Relaxed crystal structures

PaGeTe (P4/nmm), relaxed in r2SCAN+D4:
{"group": "P4/nmm", "origin": 2, "cell": {"a": 4.165, "c": 8.738}, "sites": [["Pa", "2c", 0.25, 0.25, 0.2479], ["Ge", "2a", 0.75, 0.25, 0], ["Te", "2c", 0.25, 0.25, 0.6305]]}

PaGeTe (P4/nmm), relaxed in optB86b-vdW:
{"group": "P4/nmm", "origin": 2, "cell": {"a": 4.161, "c": 8.602}, "sites": [["Pa", "2c", 0.25, 0.25, 0.249], ["Ge", "2a", 0.75, 0.25, 0], ["Te", "2c", 0.25, 0.25, 0.632]]}

PaAsTe (P4/nmm), relaxed in r2SCAN+D4:
{"group": "P4/nmm", "origin": 2, "cell": {"a": 4.273, "c": 8.436}, "sites": [["Pa", "2c", 0.25, 0.25, 0.2368], ["As", "2a", 0.75, 0.25, 0], ["Te", "2c", 0.25, 0.25, 0.63]]}

Pa2Te (P4/nmm), relaxed in r2SCAN+D4:
{"group": "P4/nmm", "origin": 2, "cell": {"a": 4.443, "c": 7.87}, "sites": [["Pa", "2c", 0.25, 0.25, 0.2778], ["Pa", "2a", 0.75, 0.25, 0], ["Te", "2c", 0.25, 0.25, 0.6792]]}

GaHfTe (P4/nmm), relaxed in r2SCAN+D4:
{"group": "P4/nmm", "origin": 2, "cell": {"a": 3.828, "c": 8.688}, "sites": [["Hf", "2c", 0.25, 0.25, 0.2531], ["Ga", "2a", 0.75, 0.25, 0], ["Te", "2c", 0.25, 0.25, 0.6252]]}

HfWTe (P4/nmm), relaxed in r2SCAN:
{"group": "P4/nmm", "origin": 2, "cell": {"a": 3.639, "c": 11.154}, "sites": [["Hf", "2c", 0.25, 0.25, 0.2174], ["W", "2a", 0.75, 0.25, 0], ["Te", "2c", 0.25, 0.25, 0.655]]}

PaNTe (P4/nmm), relaxed in r2SCAN+D4:
{"group": "P4/nmm", "origin": 2, "cell": {"a": 3.906, "c": 8.638}, "sites": [["Pa", "2c", 0.25, 0.25, 0.1374], ["N", "2a", 0.75, 0.25, 0], ["Te", "2c", 0.25, 0.25, 0.6655]]}

ThHTe (P4/nmm), relaxed in r2SCAN:
{"group": "P4/nmm", "origin": 2, "cell": {"a": 4.334, "c": 6.798}, "sites": [["Th", "2c", 0.25, 0.25, 0.1753], ["H", "2a", 0.75, 0.25, 0], ["Te", "2c", 0.25, 0.25, 0.6735]]}
